Relaxed point defects in BaHfS2Se (Pnma)

Each is one defect in a periodic cell, named by the atoms that it adds and removes. Nearby atoms may have rearranged, and its site needn't be the most stable one. Unless it was free, the lattice is the bulk crystal's, which may come from another functional.

One S vacancy (Ba12Hf12S23Se12, charge +2), loosely relaxed in r2SCAN:
59
Lattice="8.7469 3.917 0 -8.7469 7.834 0 0 -3.917 14.776" pbc="T T T"
S 5.886 4.881 0.012
S 2.894 6.852 0.019
S -2.843 8.806 0.046
S 2.921 2.852 0.075
S -2.865 4.912 0.058
S -5.841 6.935 0.052
Hf 1.322 0.98 0.46
Hf 1.536 4.874 0.94
Hf 1.543 8.806 0.931
Se -0.196 2.861 1.583
Se -0.216 6.855 1.585
Se -0.183 10.853 1.59
Ba -3.761 2.933 2.601
Ba 5.207 2.975 2.582
Ba -3.548 6.84 2.579
S 2.557 4.806 3.106
S -6.191 4.981 3.1
S -1.827 0.993 4.338
S -1.831 4.879 4.309
S -1.813 8.817 4.307
Ba 0.698 6.854 4.831
Ba 0.569 -0.989 4.944
Ba 0.567 2.965 4.954
Se -4.668 2.942 5.819
Se 4.064 2.911 5.768
Se -4.689 6.897 5.76
Hf -2.926 0.977 6.494
Hf 5.833 0.959 6.469
Hf -2.907 4.899 6.477
S 1.47 0.979 7.377
S 7.194 2.938 7.389
S -1.55 2.951 7.402
S -7.267 4.894 7.365
S 1.477 4.894 7.388
S -1.533 6.856 7.371
Hf 2.853 2.936 8.31
Hf -5.9 6.862 8.303
Hf 2.844 6.859 8.308
Se 4.616 0.97 8.944
Se -4.128 4.908 8.93
Se 4.612 4.887 8.953
Ba -0.69 8.813 9.847
Ba -0.646 4.895 9.942
Ba -0.658 0.968 9.952
S 1.824 -0.988 10.469
S 1.831 2.932 10.48
S 1.826 6.871 10.481
S -2.508 2.928 11.716
S 6.205 2.933 11.715
S -2.511 6.864 11.698
Ba -4.96 4.891 12.142
Ba 3.717 0.965 12.212
Ba 3.706 4.903 12.211
Se 0.213 -2.929 13.048
Se 0.279 0.947 13.243
Se 0.286 4.906 13.233
Hf -1.576 -0.91 13.898
Hf -1.442 2.936 13.857
Hf -1.545 6.79 13.878

One Se vacancy (Ba12Hf12S24Se11, charge +2), loosely relaxed in r2SCAN:
59
Lattice="8.7469 3.917 0 -8.7469 7.834 0 0 -3.917 14.776" pbc="T T T"
S 5.765 4.824 0.03
S -3.001 8.89 0.027
Hf 1.523 0.953 0.89
Hf 1.521 8.826 0.892
Hf 1.644 4.901 1.029
Se -0.225 3.008 1.459
Se -0.226 6.787 1.451
Se -0.253 10.777 1.543
Ba 5.062 2.926 2.641
Ba -3.673 2.977 2.625
Ba -3.749 6.837 2.631
S 2.526 0.998 3.053
S -6.225 4.87 3.056
S 2.599 4.905 3.146
S -1.825 0.991 4.283
S -1.819 4.908 4.306
S -1.825 8.789 4.284
Ba 0.657 -0.983 4.834
Ba 0.64 2.94 4.868
Ba 0.64 6.867 4.877
Se -4.639 2.947 5.824
Se 4.108 2.935 5.834
Se -4.643 6.858 5.834
Hf -2.881 0.975 6.458
Hf 5.888 0.97 6.47
Hf -2.868 4.898 6.481
S 1.509 0.978 7.367
S -1.504 2.94 7.384
S 7.253 2.942 7.369
S -7.245 4.894 7.39
S 1.503 4.887 7.386
S -1.5 6.856 7.399
Hf 2.858 2.941 8.324
Hf -5.891 6.859 8.313
Hf 2.869 6.857 8.306
Se 4.645 0.977 8.94
Se -4.112 4.892 8.959
Se 4.643 4.886 8.951
Ba -0.672 0.982 9.813
Ba -0.641 4.882 9.922
Ba -0.638 8.806 9.911
S 1.804 -0.931 10.499
S 1.821 2.901 10.514
S 1.842 6.837 10.486
S -2.402 -0.943 11.726
S -2.443 2.906 11.733
S -2.521 6.839 11.687
Ba 3.799 0.98 12.11
Ba -5.064 4.904 12.136
Ba 3.779 4.883 12.182
Se 0.227 -2.934 13.2
Se 0.211 4.853 13.213
Hf -1.471 6.846 13.828
Hf -1.647 -1.221 13.974
Hf -1.687 3.164 13.976
S 2.796 -0.912 14.67
S -2.732 0.966 14.714
S -5.857 2.929 14.732
S 2.841 2.891 14.689

One Se vacancy (Ba12Hf12S24Se11, charge +1, atomic moments summing to 0.5 μB), loosely relaxed in r2SCAN:
59
Lattice="8.7469 3.917 0 -8.7469 7.834 0 0 -3.917 14.776" pbc="T T T"
S 5.759 4.835 0.049
S -3.029 8.888 0.051
Hf 1.527 0.957 0.87
Hf 1.515 8.84 0.875
Hf 1.638 4.905 1.019
Se -0.218 2.998 1.472
Se -0.223 6.788 1.462
Se -0.247 10.777 1.55
Ba 5.059 2.927 2.598
Ba -3.678 2.985 2.581
Ba -3.755 6.832 2.587
S 2.534 1.001 3.045
S -6.226 4.87 3.053
S 2.602 4.906 3.141
S -1.829 0.992 4.279
S -1.817 4.91 4.306
S -1.827 8.788 4.286
Ba 0.66 -0.976 4.819
Ba 0.641 2.932 4.856
Ba 0.642 6.869 4.864
Se -4.638 2.948 5.823
Se 4.111 2.932 5.829
Se -4.642 6.858 5.828
Hf -2.88 0.976 6.45
Hf 5.888 0.971 6.469
Hf -2.867 4.901 6.477
S 1.504 0.979 7.364
S -1.506 2.94 7.393
S 7.252 2.941 7.375
S -7.25 4.897 7.388
S 1.496 4.886 7.383
S -1.497 6.855 7.402
Hf 2.856 2.938 8.326
Hf -5.891 6.859 8.314
Hf 2.864 6.852 8.311
Se 4.642 0.981 8.942
Se 4.64 4.885 8.948
Se -4.118 4.893 8.956
Ba -0.676 0.978 9.832
Ba -0.642 8.8 9.941
Ba -0.645 4.889 9.955
S 1.808 -0.93 10.495
S 1.82 2.894 10.508
S 1.845 6.84 10.486
S -2.411 -0.935 11.727
S -2.454 2.895 11.732
S -2.536 6.837 11.683
Ba 3.819 0.978 12.143
Ba -5.049 4.902 12.17
Ba 3.786 4.881 12.221
Se 0.234 -2.947 13.2
Se 0.229 4.865 13.209
Hf -1.494 6.829 13.852
Hf -1.624 -1.239 13.978
Hf -1.681 3.189 13.982
S 2.803 -0.904 14.656
S -2.723 0.969 14.72
S -5.847 2.919 14.72
S 2.841 2.886 14.681

One Ba vacancy (Ba11Hf12S24Se12, charge -2), relaxed in r2SCAN:
59
Lattice="8.7469 3.917 0 -8.7469 7.834 0 0 -3.917 14.776" pbc="T T T"
S 2.889 2.92 0.048
S -2.892 4.879 0.023
S -2.875 8.822 0.019
S 5.911 4.9 0.058
S 2.891 6.876 0.052
Hf 1.535 0.969 0.921
Hf 1.56 4.881 0.854
Hf 1.526 8.789 0.913
Se -0.234 2.958 1.572
Se -0.261 6.853 1.572
Se -0.245 10.77 1.579
Ba -3.713 2.933 2.541
Ba 5.037 2.952 2.542
Ba -3.713 6.861 2.539
S 2.552 0.966 3.117
S -6.199 4.901 3.107
S 2.545 4.905 3.082
S -1.825 0.982 4.316
S -1.836 4.897 4.305
S -1.853 8.811 4.31
Ba 0.668 2.952 4.797
Ba -8.1 6.845 4.814
Ba 0.655 6.861 4.8
Se -4.623 2.942 5.816
Se 4.11 2.956 5.8
Se -4.637 6.848 5.804
Hf -2.871 0.974 6.482
Hf 5.848 0.975 6.495
Hf -2.874 4.896 6.478
S 1.469 0.98 7.309
S -7.26 4.871 7.336
S 1.486 4.915 7.334
S -1.508 2.946 7.401
S 7.236 2.939 7.398
S -1.512 6.859 7.397
Hf 2.836 2.915 8.298
Hf -5.916 6.883 8.299
Hf 2.84 6.855 8.298
Se 4.596 0.973 8.941
Se -4.14 4.912 8.937
Se 4.609 4.879 8.939
Ba -0.666 0.983 9.975
Ba -0.663 4.897 9.968
Ba -0.659 8.808 9.96
S 1.743 -0.961 10.394
S 1.744 2.931 10.393
S 1.869 6.851 10.484
S -2.603 2.942 11.717
S 6.304 2.913 11.674
S -2.442 6.876 11.678
Ba 3.723 4.655 12.206
Ba -5.025 5.13 12.2
Se 0.29 -2.939 13.236
Se 0.261 0.992 13.225
Se 0.261 4.875 13.237
Hf -1.503 -0.985 13.853
Hf -1.513 2.923 13.86
Hf -1.517 6.893 13.864
S -5.867 2.934 14.759

One Hf vacancy (Ba12Hf11S24Se12, charge -4), relaxed in r2SCAN:
59
Lattice="8.7469 3.917 0 -8.7469 7.834 0 0 -3.917 14.776" pbc="T T T"
S 5.94 4.931 0.039
Hf 1.538 4.828 0.842
Hf 1.483 8.886 0.844
Se -0.271 6.837 1.521
Se -0.275 3.069 1.553
Se -0.333 10.642 1.566
Ba 4.911 2.892 2.493
Ba -3.666 2.965 2.475
Ba -3.898 6.901 2.503
S -6.216 4.845 3.076
S 2.573 4.957 3.076
S 2.644 0.983 3.272
S -1.84 0.975 4.297
S -1.864 4.916 4.338
S -1.844 8.794 4.335
Ba 0.77 2.9 4.64
Ba -8 6.905 4.644
Ba 0.63 6.851 4.744
Se -4.613 2.939 5.837
Se 4.149 2.961 5.86
Se -4.61 6.843 5.881
Hf -2.826 0.978 6.475
Hf 5.908 0.979 6.491
Hf -2.858 4.89 6.507
S -7.263 4.894 7.345
S 1.491 4.896 7.333
S 1.493 0.973 7.356
S -1.479 2.939 7.432
S 7.269 2.947 7.431
S -1.489 6.854 7.452
Hf 2.832 2.944 8.274
Hf -5.916 6.848 8.3
Hf 2.836 6.865 8.297
Se 4.607 4.897 8.941
Se 4.61 0.978 8.951
Se -4.151 4.884 8.985
Ba -0.685 0.985 9.997
Ba -0.727 4.892 10.017
Ba 8.042 0.965 10.065
S 1.804 2.953 10.439
S 1.811 -0.974 10.467
S 1.802 6.837 10.453
S -2.588 2.945 11.685
S 6.253 2.95 11.717
S -2.569 6.824 11.762
Ba 3.77 1.01 12.263
Ba 3.741 4.858 12.255
Ba -5.175 4.889 12.492
Se 0.27 -2.971 13.186
Se 0.265 1.022 13.16
Se 0.217 4.856 13.164
Hf -1.35 -1.017 13.938
Hf -1.555 2.93 13.911
Hf -1.397 6.91 13.958
S 2.987 -0.745 14.656
S -2.868 0.954 14.727
S -5.821 2.699 14.658
S 2.873 2.951 14.744
S -2.928 4.857 14.772

One Hf vacancy (Ba12Hf11S24Se12, charge -3, atomic moments summing to 0.6 μB), loosely relaxed in r2SCAN:
59
Lattice="8.7469 3.917 0 -8.7469 7.834 0 0 -3.917 14.776" pbc="T T T"
S 5.938 4.929 0.039
S -2.918 8.78 0.004
Hf 1.587 4.876 0.828
Hf 1.51 8.875 0.854
Se -0.265 6.826 1.535
Se -0.256 3.089 1.552
Se -0.338 10.612 1.57
Ba 4.926 2.899 2.504
Ba -3.688 2.955 2.508
Ba -3.889 6.898 2.514
S -6.207 4.851 3.086
S 2.575 4.946 3.077
S 2.588 1.009 3.236
S -1.839 0.978 4.295
S -1.871 4.915 4.326
S -1.858 8.79 4.332
Ba 0.743 2.924 4.692
Ba -8.027 6.885 4.678
Ba 0.635 6.856 4.758
Se -4.615 2.939 5.832
Se 4.141 2.955 5.839
Se -4.625 6.852 5.86
Hf -2.834 0.978 6.474
Hf 5.898 0.98 6.494
Hf -2.87 4.894 6.5
S 1.488 4.896 7.347
S 1.492 0.973 7.359
S -1.486 2.943 7.421
S 7.266 2.944 7.418
S -7.262 4.892 7.358
S -1.494 6.855 7.437
Hf 2.842 2.941 8.273
Hf -5.908 6.849 8.302
Hf 2.845 6.863 8.299
Se 4.614 4.893 8.943
Se 4.612 0.977 8.956
Se -4.147 4.886 8.983
Ba -0.673 0.983 9.977
Ba -0.71 4.894 10.003
Ba 8.058 0.959 10.052
S 1.81 2.947 10.438
S 1.813 -0.977 10.47
S 1.808 6.842 10.459
S -2.592 2.943 11.695
S 6.239 2.951 11.693
S -2.569 6.817 11.756
Ba 3.762 1 12.243
Ba 3.73 4.866 12.239
Ba -5.176 4.889 12.485
Se 0.273 -2.968 13.225
Se 0.262 1.018 13.163
Se 0.226 4.85 13.178
Hf -1.384 -1.028 13.877
Hf -1.558 2.933 13.896
Hf -1.422 6.902 13.933
S 2.974 -0.746 14.675
S -5.796 2.703 14.684
S 2.902 2.966 14.733
S -2.839 0.935 14.762

One interstitial S atom (Ba12Hf12S25Se12, charge -2), loosely relaxed in r2SCAN:
61
Lattice="8.7469 3.917 0 -8.7469 7.834 0 0 -3.917 14.776" pbc="T T T"
S 5.901 4.887 0.067
S -2.847 8.815 0.061
Hf 1.719 0.942 0.804
Hf 1.715 8.862 0.779
Hf 1.152 4.893 1
S -1.39 4.876 1.178
Se -0.111 10.769 1.526
Se -0.092 2.517 1.645
Se -0.102 7.269 1.618
Ba -3.753 2.94 2.51
Ba 5.015 2.97 2.497
Ba -3.586 6.85 2.576
S 2.708 0.923 3.047
S -6.053 4.955 3.034
S 2.447 4.897 3.091
S -1.821 0.96 4.303
S -1.798 8.853 4.336
S -1.73 4.885 4.41
Ba -8.01 6.864 4.719
Ba 0.714 2.897 4.792
Ba 0.715 6.9 4.791
Se 4.14 2.938 5.802
Se -4.594 2.956 5.801
Se -4.578 6.855 5.831
Hf -2.833 0.971 6.466
Hf 5.913 0.98 6.498
Hf -2.826 4.898 6.521
S 1.498 0.951 7.313
S -7.244 4.921 7.321
S 1.487 4.898 7.324
S -1.487 2.917 7.434
S 7.264 2.953 7.412
S -1.48 6.878 7.446
Hf 2.836 2.921 8.242
Hf 2.838 6.877 8.238
Hf -5.889 6.872 8.295
Se 4.614 0.992 8.948
Se 4.593 4.889 8.891
Se -4.13 4.886 8.954
Ba -0.764 0.957 10.031
Ba 8.058 1.006 10.024
Ba -0.698 4.89 10.017
S 1.759 2.867 10.378
S 1.787 6.92 10.387
S 1.845 -0.96 10.452
S 6.245 2.894 11.733
S -2.503 2.956 11.726
S -2.518 6.874 11.731
Ba 3.551 4.873 11.931
Ba -4.941 4.913 12.212
Ba 3.762 1.007 12.335
Se 0.264 -2.918 13.219
Se 0.286 0.967 13.184
Se 0.252 4.858 13.204
Hf -1.393 6.863 13.897
Hf -1.565 -0.825 14.079
Hf -1.589 2.759 14.084
S -3.372 0.939 14.209
S -5.754 2.955 14.586
S 2.899 -0.938 14.745
S 2.838 2.854 14.769

One interstitial S atom (Ba12Hf12S25Se12, charge -1, atomic moments summing to 0.7 μB), loosely relaxed in r2SCAN:
61
Lattice="8.7469 3.917 0 -8.7469 7.834 0 0 -3.917 14.776" pbc="T T T"
S 5.877 4.884 0.014
S -2.865 8.817 0.017
Hf 1.654 0.953 0.792
Hf 1.669 8.876 0.764
Hf 1.322 4.904 0.932
S -1.099 4.911 1.292
Se -0.16 10.769 1.521
Se -0.2 7.315 1.635
Se -0.225 2.481 1.655
Ba -3.754 2.941 2.526
Ba 5.016 2.96 2.512
Ba -3.643 6.842 2.57
S 2.648 0.944 3.028
S -6.109 4.934 3.016
S 2.46 4.898 3.082
S -1.837 0.959 4.306
S -1.824 8.844 4.326
S -1.766 4.884 4.406
Ba -8.037 6.861 4.74
Ba 0.692 2.907 4.821
Ba 0.688 6.888 4.823
Se 4.124 2.938 5.805
Se -4.614 2.951 5.808
Se -4.602 6.854 5.826
Hf -2.848 0.971 6.471
Hf 5.897 0.981 6.494
Hf -2.85 4.897 6.524
S 1.495 0.956 7.338
S -7.247 4.91 7.342
S 1.487 4.895 7.344
S -1.494 2.919 7.427
S 7.259 2.947 7.403
S -1.49 6.875 7.437
Hf 2.849 2.925 8.259
Hf -5.886 6.866 8.293
Hf 2.847 6.866 8.26
Se 4.61 4.886 8.913
Se 4.622 0.988 8.951
Se -4.124 4.882 8.961
Ba -0.707 0.96 9.984
Ba 8.082 0.997 9.988
Ba -0.673 4.885 9.989
S 1.794 2.891 10.411
S 1.809 6.893 10.421
S 1.851 -0.969 10.458
S -2.492 2.937 11.733
S 6.256 2.912 11.729
S -2.519 6.864 11.698
Ba 3.633 4.875 11.997
Ba -4.956 4.905 12.189
Ba 3.76 0.995 12.269
Se 0.269 -2.928 13.2
Se 0.3 0.967 13.152
Se 0.259 4.87 13.19
Hf -1.445 6.862 13.873
Hf -1.534 -0.864 14.001
Hf -1.544 2.806 14.016
S -3.294 0.945 14.377
S -5.763 2.966 14.639
S 2.885 -0.936 14.748
S 2.851 2.873 14.757

One interstitial Se atom (Ba12Hf12S24Se13, charge -2), loosely relaxed in r2SCAN:
61
Lattice="8.7469 3.917 0 -8.7469 7.834 0 0 -3.917 14.776" pbc="T T T"
S 5.914 4.879 0.062
S -2.833 8.819 0.056
Hf 1.745 0.94 0.789
Hf 1.732 8.872 0.778
Hf 1.189 4.891 1.004
Se -1.469 4.86 1.283
Se -0.092 10.769 1.516
Se -0.059 2.497 1.625
Se -0.078 7.277 1.603
Ba -3.806 2.898 2.539
Ba 5.034 2.967 2.496
Ba -3.62 6.895 2.627
S 2.7 0.942 3.05
S -6.053 4.959 3.043
S 2.452 4.881 3.105
S -1.826 0.966 4.31
S -1.793 8.861 4.343
S -1.735 4.889 4.451
Ba -8.012 6.869 4.72
Ba 0.699 2.899 4.794
Ba 0.703 6.903 4.792
Se 4.135 2.94 5.803
Se -4.602 2.961 5.81
Se -4.587 6.858 5.848
Hf -2.84 0.972 6.475
Hf 5.908 0.987 6.504
Hf -2.839 4.901 6.547
S 1.485 0.952 7.315
S -7.252 4.923 7.321
S 1.475 4.901 7.324
S -1.498 2.911 7.446
S 7.257 2.957 7.418
S -1.491 6.888 7.461
Hf 2.826 2.921 8.235
Hf 2.83 6.876 8.233
Hf -5.901 6.875 8.301
Se 4.605 0.996 8.947
Se 4.582 4.888 8.894
Se -4.143 4.889 8.961
Ba -0.765 0.955 10.035
Ba 8.068 1.003 10.01
Ba -0.692 4.893 10.006
S 1.752 2.858 10.373
S 1.787 6.925 10.385
S 1.842 -0.955 10.46
S 6.257 2.862 11.7
S -2.493 2.98 11.698
S -2.509 6.876 11.726
Ba 3.516 4.871 11.918
Ba -4.927 4.914 12.208
Ba 3.771 1.01 12.331
Se 0.283 -2.93 13.207
Se 0.296 0.965 13.201
Se 0.266 4.862 13.195
Hf -1.387 6.857 13.892
Hf -1.558 -0.861 14.041
Hf -1.585 2.776 14.05
S -3.318 0.931 14.09
S -5.708 2.947 14.599
S 2.924 -0.935 14.74
S 2.866 2.86 14.771

One interstitial Ba atom (Ba13Hf12S24Se12, charge +2), relaxed in r2SCAN:
61
Lattice="8.7469 3.917 0 -8.7469 7.834 0 0 -3.917 14.776" pbc="T T T"
Hf 1.512 0.887 0.737
Hf 1.509 4.783 0.678
Hf 1.479 8.842 0.776
Se -0.212 2.752 1.376
Se -0.232 6.934 1.486
Se -0.254 10.755 1.507
Ba 4.451 6.509 2.468
Ba -4.093 7.163 2.5
Ba 5.153 2.947 2.611
Ba -1.824 4.743 2.599
S -6.153 4.94 2.949
S 2.424 1.072 2.979
S 2.243 4.757 3.009
S -1.857 1.163 4.242
S -1.824 8.738 4.279
Ba 0.584 -0.942 4.79
Ba 0.898 7.054 4.967
Ba 0.859 2.816 5.053
S -1.146 4.981 5.218
Se -4.546 3.037 5.798
Se 4.158 2.969 5.809
Se -4.569 6.822 5.799
Hf -2.813 1.024 6.487
Hf 5.922 0.982 6.499
Hf -2.908 4.942 6.768
S 7.293 2.972 7.334
S 1.534 0.948 7.414
S -7.189 4.941 7.425
S 1.557 4.939 7.411
S -1.516 2.851 7.57
S -1.518 7.013 7.588
Hf 2.92 2.957 8.325
Hf 2.891 6.845 8.329
Hf -5.856 6.898 8.311
Se 4.653 1.023 8.944
Se 4.658 4.895 8.942
Se -4.091 4.908 9.076
Ba -0.632 0.955 9.926
Ba 8.131 1.016 9.927
Ba -0.595 4.907 9.944
S 1.875 -0.975 10.479
S 1.836 2.927 10.461
S 1.864 6.881 10.482
S -2.55 2.937 11.64
S 6.171 2.926 11.601
S -2.531 6.856 11.636
Ba 3.732 0.961 12.116
Ba 3.705 4.879 12.098
Ba -5.006 4.903 12.168
Se 0.221 -2.967 13.127
Se 0.17 0.951 13.146
Se 0.229 4.878 13.152
Hf -1.582 -1.043 13.75
Hf -1.566 2.962 13.793
Hf -1.553 6.847 13.799
S -5.868 2.914 14.641
S 2.789 2.883 14.648
S 2.902 -1.005 14.677
S -3 0.949 14.65
S 5.824 0.945 14.741
S -2.908 4.9 14.752

One interstitial Ba atom (Ba13Hf12S24Se12, charge +1, atomic moments summing to 0.5 μB), loosely relaxed in r2SCAN:
61
Lattice="8.7469 3.917 0 -8.7469 7.834 0 0 -3.917 14.776" pbc="T T T"
Hf 1.516 0.911 0.722
Hf 1.512 4.803 0.687
Hf 1.483 8.875 0.757
Se -0.197 2.737 1.392
Se -0.196 6.967 1.457
Se -0.252 10.765 1.494
Ba 4.497 6.565 2.416
Ba -4.096 7.12 2.47
Ba 5.099 2.954 2.563
Ba -1.743 4.79 2.574
S 2.439 1.053 2.976
S 2.283 4.786 3.013
S -6.188 4.945 2.954
S -1.858 1.138 4.247
S -1.836 8.733 4.269
Ba 0.565 -0.95 4.754
Ba 0.876 2.817 5.018
Ba 0.901 7.037 4.954
S -1.158 4.957 5.203
Se -4.557 3.026 5.812
Se 4.152 2.963 5.823
Se -4.577 6.818 5.813
Hf -2.813 1.02 6.481
Hf 5.923 0.978 6.49
Hf -2.914 4.934 6.753
S 7.291 2.965 7.339
S 1.524 0.949 7.411
S -7.199 4.931 7.421
S 1.546 4.933 7.415
S -1.519 2.841 7.578
S -1.523 7.004 7.589
Hf 2.909 2.951 8.339
Hf 2.881 6.838 8.344
Hf -5.873 6.892 8.321
Se 4.641 1.013 8.944
Se 4.648 4.89 8.947
Se -4.092 4.907 9.065
Ba -0.647 0.947 9.949
Ba 8.12 1.017 9.942
Ba -0.614 4.904 9.957
S 1.863 -0.972 10.485
S 1.822 2.924 10.47
S 1.852 6.876 10.492
S -2.558 2.934 11.643
S 6.167 2.918 11.621
S -2.534 6.857 11.643
Ba 3.706 4.876 12.142
Ba 3.73 0.957 12.161
Ba -4.999 4.908 12.2
Se 0.22 -2.964 13.123
Se 0.218 4.889 13.141
Se 0.172 0.951 13.158
Hf -1.571 -1.058 13.773
Hf -1.559 2.961 13.796
Hf -1.549 6.84 13.815
S -5.841 2.923 14.613
S 2.824 2.897 14.615
S 2.927 -1.002 14.651
S -2.996 0.956 14.69
S 5.818 0.948 14.753
S -2.909 4.9 14.769

One interstitial Hf atom (Ba12Hf13S24Se12, charge +4), loosely relaxed in r2SCAN:
61
Lattice="8.7469 3.917 0 -8.7469 7.834 0 0 -3.917 14.776" pbc="T T T"
S 5.887 4.872 0.018
S -2.842 8.827 0.017
S -2.891 4.894 0.239
Hf 1.847 4.867 0.681
Hf 1.651 0.863 0.818
Hf 1.635 8.957 0.835
Se -0.145 2.747 1.544
Se -0.166 10.788 1.5
Se -0.135 7.039 1.565
Hf -1.2 4.895 1.891
Ba 5.113 2.94 2.604
Ba 4.743 6.7 2.67
Ba -3.945 7.029 2.672
S 2.484 1.055 3.041
S 2.36 4.829 3.018
S -6.23 4.916 3.045
S -1.905 4.885 4.144
S -1.831 1.023 4.265
S -1.813 8.784 4.269
Ba 0.614 -0.968 4.83
Ba 0.71 6.901 4.942
Ba 0.696 2.907 4.955
Se 4.109 2.945 5.785
Se -4.657 2.951 5.811
Se -4.654 6.849 5.811
Hf -2.869 0.963 6.442
Hf 5.878 0.984 6.438
Hf -2.97 4.896 6.623
S 7.243 2.946 7.348
S -1.518 2.979 7.345
S -1.506 6.814 7.325
S 1.503 0.977 7.369
S -7.245 4.897 7.377
S 1.512 4.89 7.377
Hf 2.905 2.931 8.297
Hf 2.855 6.832 8.285
Hf -5.91 6.882 8.28
Se 4.661 0.963 8.908
Se -4.098 4.891 8.943
Se 4.655 4.903 8.919
Ba -0.634 0.976 9.88
Ba -0.616 4.884 9.896
Ba -0.639 8.815 9.863
S 1.833 -0.967 10.461
S 1.837 2.911 10.454
S 1.839 6.867 10.457
S -2.532 2.904 11.696
S 6.216 2.969 11.688
S -2.485 6.849 11.652
Ba 3.776 0.962 12.061
Ba -4.984 4.91 12.099
Ba 3.681 4.884 12.053
Se 0.296 -2.959 13.169
Se 0.308 4.906 13.176
Se 0.181 0.97 13.354
Hf -1.48 -1.164 13.771
Hf -1.468 3.111 13.774
Hf -1.513 6.849 13.824
S 2.981 -1.032 14.673
S -5.712 2.939 14.69
S 2.963 2.979 14.698

One interstitial Hf atom (Ba12Hf13S24Se12, charge +3, atomic moments summing to 0.7 μB), loosely relaxed in r2SCAN:
61
Lattice="8.7469 3.917 0 -8.7469 7.834 0 0 -3.917 14.776" pbc="T T T"
S -2.814 4.887 0.221
Hf 1.729 4.874 0.72
Hf 1.631 0.869 0.825
Hf 1.628 8.952 0.841
Se -0.202 2.619 1.55
Se -0.193 10.777 1.499
Se -0.193 7.165 1.56
Hf -1.075 4.891 1.883
Ba 5.071 2.955 2.584
Ba 4.762 6.733 2.63
Ba -3.909 6.979 2.639
S 2.511 1.03 3.048
S -6.22 4.922 3.059
S 2.345 4.851 3.05
S -1.827 4.886 4.171
S -1.843 1.012 4.275
S -1.829 8.797 4.276
Ba 0.619 -0.964 4.815
Ba 0.706 2.894 4.939
Ba 0.716 6.911 4.93
Se 4.106 2.943 5.788
Se -4.639 2.954 5.804
Se -4.639 6.849 5.802
Hf -2.871 0.958 6.448
Hf 5.874 0.99 6.444
Hf -2.94 4.898 6.598
S -1.5 6.831 7.331
S 1.504 0.977 7.37
S 7.249 2.945 7.358
S -1.513 2.965 7.353
S -7.24 4.898 7.379
S 1.511 4.888 7.372
Hf 2.904 2.934 8.295
Hf 2.859 6.829 8.284
Hf -5.901 6.882 8.276
Se 4.655 0.968 8.924
Se -4.1 4.89 8.937
Se 4.655 4.899 8.929
Ba -0.632 0.972 9.899
Ba -0.618 4.89 9.896
Ba -0.641 8.812 9.874
S 1.837 2.915 10.448
S 1.839 -0.977 10.453
S 1.843 6.871 10.454
S -2.494 6.849 11.639
S -2.538 2.911 11.688
S 6.207 2.958 11.682
Ba 3.749 0.962 12.129
Ba -4.986 4.915 12.13
Ba 3.683 4.881 12.087
Se 0.295 -2.966 13.154
Se 0.3 4.914 13.166
Se 0.18 0.971 13.309
Hf -1.476 -1.166 13.772
Hf -1.466 3.109 13.776
Hf -1.52 6.856 13.818
S 2.967 -1.037 14.691
S -5.701 2.939 14.667
S 2.96 2.987 14.698
S 5.865 0.945 14.771
S -2.857 4.924 14.774

S in place of one Ba atom (Ba11Hf12S25Se12, charge +2), loosely relaxed in r2SCAN:
60
Lattice="8.7469 3.917 0 -8.7469 7.834 0 0 -3.917 14.776" pbc="T T T"
S 2.814 2.921 0.03
S -2.969 4.848 0.004
S 5.786 4.895 0.042
Hf 1.503 4.918 0.828
Hf 1.533 0.984 0.913
Hf 1.467 8.763 0.899
Se -0.329 6.843 1.52
Se -0.302 2.944 1.634
Se -0.307 10.777 1.64
Ba -3.759 6.859 2.534
Ba -3.821 2.937 2.602
Ba 4.912 2.942 2.605
S 2.497 0.967 3.124
S -6.266 4.921 3.086
S 2.461 4.878 3.058
S -1.799 8.827 4.249
S -1.868 0.967 4.305
S -1.876 4.898 4.291
Ba 0.685 -0.95 4.849
Ba 0.63 2.932 4.847
Ba 0.654 6.839 4.765
Se -4.623 2.933 5.848
Se 4.162 2.873 5.942
Se -4.58 6.937 5.926
Hf -2.71 8.819 6.412
Hf -2.851 0.982 6.475
Hf -2.857 4.896 6.464
S -7.203 4.86 7.331
S 1.567 0.979 7.414
S -1.488 2.943 7.407
S 7.307 2.94 7.405
S 1.489 4.933 7.361
S -1.447 6.858 7.389
Hf 2.755 3.05 8.34
Hf -5.941 6.749 8.328
Hf 2.934 6.836 8.327
Se 4.587 0.99 8.991
Se -4.095 4.916 8.983
Se 4.641 4.856 8.988
Ba -0.415 8.794 9.827
Ba -0.605 0.989 9.892
Ba -0.649 4.88 9.894
S 1.814 -0.932 10.466
S 1.751 2.934 10.47
S 1.867 6.832 10.482
S 5.037 0.985 11.384
S 6.178 2.697 11.642
S -2.583 7.091 11.647
S -2.638 2.93 11.675
Ba 3.592 4.756 12.233
Ba -5.139 5.025 12.246
Se 0.115 0.903 13.167
Se 0.118 4.95 13.186
Se 0.193 -2.945 13.259
Hf -1.594 2.903 13.825
Hf -1.486 -1.01 14.151
Hf -1.5 6.899 14.155
S -5.939 2.932 14.759
S 2.791 2.95 14.752
S -2.946 4.931 14.767
